Relaxed structures: amorphous Al0.9In0.1O0.91N0.39 on 4H-SiC

The learned potential PET-MAD made the insulator by melting and quenching. DFT then relaxed each cell, the stacks only partly.

A periodic stack with two interfaces, and hydrogen caps where the channel is cut (Al46C120H24In5N23O54Si120), relaxed in r2SCAN:
392
Lattice="9.2284 5.328 0 -9.2284 5.328 0 0 0 44.7843" pbc="T T T"
Si -3.11 5.37 0.032
Si 0.01 5.352 0.022
Si 9.172 5.349 0.077
C -0.042 1.798 0.636
C -4.633 4.436 0.605
C 1.533 4.436 0.604
C 4.592 4.433 0.594
C -1.556 4.476 0.628
C 7.65 4.455 0.65
C -6.165 7.063 0.63
C -3.089 7.127 0.628
C -0.016 7.122 0.603
C 3.056 7.094 0.595
C 6.124 7.11 0.603
C 1.489 9.755 0.59
Si -0.008 1.782 2.519
Si -4.617 4.439 2.508
Si -1.539 4.447 2.519
Si 1.542 4.441 2.499
Si 4.609 4.439 2.497
Si 7.679 4.442 2.528
Si -6.152 7.092 2.508
Si -3.077 7.109 2.513
Si 0 7.108 2.504
Si 3.071 7.097 2.492
Si 6.148 7.103 2.507
Si 1.531 9.763 2.506
C -1.538 0.888 3.142
C 1.538 0.888 3.142
C -6.152 3.552 3.142
C -3.076 3.552 3.142
C 0 3.552 3.142
C 3.076 3.552 3.142
C 6.152 3.552 3.142
C -4.614 6.216 3.142
C -1.538 6.216 3.142
C 1.538 6.216 3.142
C 4.614 6.216 3.142
C 0 8.88 3.142
Si -1.538 0.888 5.036
Si 1.538 0.888 5.036
Si -6.152 3.552 5.036
Si -3.076 3.552 5.036
Si 0 3.552 5.036
Si 3.076 3.552 5.036
Si 6.152 3.552 5.036
Si -4.614 6.216 5.036
Si -1.538 6.216 5.036
Si 1.538 6.216 5.036
Si 4.614 6.216 5.036
Si 0 8.88 5.036
C -3.076 1.776 5.666
C 0 1.776 5.666
C 3.076 1.776 5.666
C -7.69 4.44 5.666
C -4.614 4.44 5.666
C -1.538 4.44 5.666
C 1.538 4.44 5.666
C 4.614 4.44 5.666
C 7.69 4.44 5.666
C -3.076 7.104 5.666
C 0 7.104 5.666
C 3.076 7.104 5.666
Si -3.076 1.776 7.554
Si 0 1.776 7.554
Si 3.076 1.776 7.554
Si -7.69 4.44 7.554
Si -4.614 4.44 7.554
Si -1.538 4.44 7.554
Si 1.538 4.44 7.554
Si 4.614 4.44 7.554
Si 7.69 4.44 7.554
Si -3.076 7.104 7.554
Si 0 7.104 7.554
Si 3.076 7.104 7.554
C 0 0 8.178
C -4.614 2.664 8.178
C -1.538 2.664 8.178
C 1.538 2.664 8.178
C 4.614 2.664 8.178
C -6.152 5.328 8.178
C -3.076 5.328 8.178
C 0 5.328 8.178
C 3.076 5.328 8.178
C 6.152 5.328 8.178
C -1.538 7.992 8.178
C 1.538 7.992 8.178
Si 0 0 10.071
Si -4.614 2.664 10.071
Si -1.538 2.664 10.071
Si 1.538 2.664 10.071
Si 4.614 2.664 10.071
Si -6.152 5.328 10.071
Si -3.076 5.328 10.071
Si 0 5.328 10.071
Si 3.076 5.328 10.071
Si 6.152 5.328 10.071
Si -1.538 7.992 10.071
Si 1.538 7.992 10.071
C -3.076 1.776 10.702
C 0 1.776 10.702
C 3.076 1.776 10.702
C -7.69 4.44 10.702
C -4.614 4.44 10.702
C -1.538 4.44 10.702
C 1.538 4.44 10.702
C 4.614 4.44 10.702
C 7.69 4.44 10.702
C -3.076 7.104 10.702
C 0 7.104 10.702
C 3.076 7.104 10.702
H -3.076 1.776 11.772
H 0 1.776 11.772
H 3.076 1.776 11.772
H -7.69 4.44 11.772
H -4.614 4.44 11.772
H -1.538 4.44 11.772
H 1.538 4.44 11.772
H 4.614 4.44 11.772
H 7.69 4.44 11.772
H -3.076 7.104 11.772
H 0 7.104 11.772
H 3.076 7.104 11.772
H -3.076 1.776 15.632
H 0 1.776 15.632
H 3.076 1.776 15.632
H -7.69 4.44 15.632
H -4.614 4.44 15.632
H -1.538 4.44 15.632
H 1.538 4.44 15.632
H 4.614 4.44 15.632
H 7.69 4.44 15.632
H -3.076 7.104 15.632
H 0 7.104 15.632
H 3.076 7.104 15.632
C -3.076 1.776 16.702
C 0 1.776 16.702
C 3.076 1.776 16.702
C -7.69 4.44 16.702
C -4.614 4.44 16.702
C -1.538 4.44 16.702
C 1.538 4.44 16.702
C 4.614 4.44 16.702
C 7.69 4.44 16.702
C -3.076 7.104 16.702
C 0 7.104 16.702
C 3.076 7.104 16.702
Si 0 0 17.333
Si -4.614 2.664 17.333
Si -1.538 2.664 17.333
Si 1.538 2.664 17.333
Si 4.614 2.664 17.333
Si -6.152 5.328 17.333
Si -3.076 5.328 17.333
Si 0 5.328 17.333
Si 3.076 5.328 17.333
Si 6.152 5.328 17.333
Si -1.538 7.992 17.333
Si 1.538 7.992 17.333
C 0 0 19.227
C -4.614 2.664 19.227
C -1.538 2.664 19.227
C 1.538 2.664 19.227
C 4.614 2.664 19.227
C -6.152 5.328 19.227
C -3.076 5.328 19.227
C 0 5.328 19.227
C 3.076 5.328 19.227
C 6.152 5.328 19.227
C -1.538 7.992 19.227
C 1.538 7.992 19.227
Si -3.076 1.776 19.85
Si 0 1.776 19.85
Si 3.076 1.776 19.85
Si -7.69 4.44 19.85
Si -4.614 4.44 19.85
Si -1.538 4.44 19.85
Si 1.538 4.44 19.85
Si 4.614 4.44 19.85
Si 7.69 4.44 19.85
Si -3.076 7.104 19.85
Si 0 7.104 19.85
Si 3.076 7.104 19.85
C -3.076 1.776 21.738
C 0 1.776 21.738
C 3.076 1.776 21.738
C -7.69 4.44 21.738
C -4.614 4.44 21.738
C -1.538 4.44 21.738
C 1.538 4.44 21.738
C 4.614 4.44 21.738
C 7.69 4.44 21.738
C -3.076 7.104 21.738
C 0 7.104 21.738
C 3.076 7.104 21.738
Si -1.538 0.888 22.369
Si 1.538 0.888 22.369
Si -6.152 3.552 22.369
Si -3.076 3.552 22.369
Si 0 3.552 22.369
Si 3.076 3.552 22.369
Si 6.152 3.552 22.369
Si -4.614 6.216 22.369
Si -1.538 6.216 22.369
Si 1.538 6.216 22.369
Si 4.614 6.216 22.369
Si 0 8.88 22.369
C -1.538 0.888 24.262
C 1.538 0.888 24.262
C -6.152 3.552 24.262
C -3.076 3.552 24.262
C 0 3.552 24.262
C 3.076 3.552 24.262
C 6.152 3.552 24.262
C -4.614 6.216 24.262
C -1.538 6.216 24.262
C 1.538 6.216 24.262
C 4.614 6.216 24.262
C 0 8.88 24.262
Si 0.01 1.766 24.917
Si -7.693 4.446 24.916
Si -4.618 4.441 24.914
Si -1.534 4.425 24.889
Si 1.543 4.433 24.883
Si 4.616 4.442 24.897
Si 7.693 4.447 24.907
Si -6.151 7.1 24.904
Si -3.079 7.108 24.873
Si 0.01 7.106 24.88
Si 3.08 7.102 24.887
Si 6.16 7.097 24.89
C 0.041 1.75 26.823
C -7.692 4.447 26.808
C -4.606 4.444 26.831
C -1.51 4.401 26.786
C 1.561 4.419 26.774
C 4.622 4.441 26.8
C 7.695 4.451 26.824
C -6.133 7.103 26.793
C -3.061 7.116 26.754
C 0.037 7.104 26.77
C 3.1 7.093 26.762
C 6.188 7.08 26.763
Si -3.036 5.336 27.334
Si 0.042 5.308 27.345
Si -1.511 7.996 27.32
Si -1.504 2.595 27.437
Si 1.568 2.651 27.433
Si 3.076 5.326 27.387
Si 6.144 5.328 27.442
Si -4.605 7.992 27.413
Si 1.594 8.01 27.403
Si 4.665 7.957 27.407
Si -6.178 5.347 27.505
Si 0.011 10.637 27.549
O 0.034 5.367 28.997
O -2.855 5.479 28.982
O -1.449 7.909 29
O 1.795 8.075 29.046
O -1.493 2.312 29.068
O 1.598 2.702 29.108
O 4.572 2.734 29.065
O 6.077 5.312 29.132
O 2.99 5.356 29.061
N 4.727 7.81 29.101
N -6.272 5.443 29.225
N -0.041 10.571 29.302
Al -1.376 6.219 29.637
Al 3.142 7.166 29.945
In -4.512 4.409 30.085
Al -2.989 1.838 30.18
Al -5.883 7.063 30.236
Al -1.289 9.371 30.185
Al -0.036 1.642 30.334
Al 1.732 4.278 30.31
Al 4.823 4.343 30.298
Al 1.543 9.707 30.316
O 0.207 3.442 31.016
O -2.827 3.475 31.049
N 3.287 3.443 31.126
O 1.793 6.115 31.139
O 4.545 6.105 31.135
O 0.1 8.697 31.125
O -2.845 8.992 31.055
O -1.598 1.242 31.404
N 3.061 8.557 31.431
O -7.933 6.071 31.487
N -1.254 6.089 31.457
Al -1.3 4.181 31.606
N -4.889 6.014 31.558
Al 0.363 7.091 31.846
In -3.144 7.093 32.025
Al 3.218 6.514 32.325
Al -5.423 4.526 32.644
Al 3.486 3.361 32.943
Al -1.555 1.763 33.127
Al 1.381 0.826 33.315
O -1.349 3.592 33.28
O 2.931 5.005 33.368
N 0.803 7.194 33.605
O -4.142 8.129 33.639
O 2.242 2.384 33.869
O -0.208 1.115 33.992
N -4.057 4.301 33.952
O 3.505 7.278 33.965
N -6.77 4.764 34.104
O 6.388 6.848 34.392
Al -2.3 4.511 34.457
Al 1.938 8.318 34.482
Al -4.22 2.591 34.628
O -2.047 6.322 34.562
Al 2.359 5.8 34.875
Al -0.311 6.69 34.909
O 0.651 4.849 35.234
Al -3.381 7.617 35.178
Al 1.792 3.326 35.27
Al -5.31 4.9 35.333
O 3.128 4.379 35.843
O -4.566 6.443 35.892
N 1.993 7.165 36.064
In -1.538 1.385 36.162
N -1.811 3.718 36.188
N -4.74 3.288 36.295
O -0.566 7.713 36.288
N 6.147 3.626 36.419
O -0.099 10.503 36.52
O 0.905 2.574 36.6
Al -0.143 4.257 36.812
Al 4.515 4.266 37.024
Al -1.342 9.205 37.143
Al -3.305 3.943 37.238
Al 3.391 7.439 37.212
Al 1.17 0.803 37.312
Al -4.962 6.531 37.65
Al 0.713 7.245 37.563
N -6.421 5.444 37.705
O 4.396 5.973 37.813
O 3.824 2.91 38.036
N 0.205 5.436 38.126
O -3.581 5.48 38.23
N 7.231 5.792 38.238
O 2.356 8.023 38.491
O -0.293 8.521 38.541
O -3.386 3 38.738
O 0.718 1.319 38.94
Al 5.72 6.555 38.922
Al -6.524 4.302 39.235
In 2.075 3.064 39.319
Al -0.744 0.53 39.594
Al -3.483 4.519 39.764
Al -0.091 5.206 39.931
Al 0.069 8.481 40.262
N -5.116 4.558 40.586
O 1.545 9.405 40.629
N -1.86 4.405 40.682
O -1.145 9.724 40.736
N 1.385 4.446 40.792
O 5.699 6.724 40.78
O 0.155 6.813 40.799
O -0.781 1.651 40.947
O 3.359 2.529 40.858
O 3.026 7.158 41.175
Al -2.229 2.566 41.318
Al 1.593 6.23 41.887
In -4.994 6.278 41.889
Al 2.862 8.853 41.895
Al 2.575 3.601 42.085
Al 4.393 6.43 42.094
Al 7.591 4.492 42.428
Al -0.022 1.853 42.531
Al -1.548 4.748 42.487
N 3.068 5.261 42.937
N -1.542 2.897 43.041
N 1.518 2.512 43.096
O 4.491 2.596 43.149
O -6.21 5.011 43.115
O -0.034 5.437 43.134
O 6.135 5.356 43.082
O 1.597 7.91 43.067
O 4.556 7.915 43.109
O -1.561 8.245 43.149
O -3.04 5.428 43.155
O 8.937 5.488 43.184
Si 3.063 5.305 44.693
Si 1.52 7.974 44.723
Si 1.535 2.635 44.776
Si -1.594 2.713 44.776
Si -6.197 5.28 44.763
Si 6.11 5.333 44.78
Si -4.644 7.971 44.77
Si -1.561 8.019 44.766
Si 4.587 7.988 44.764
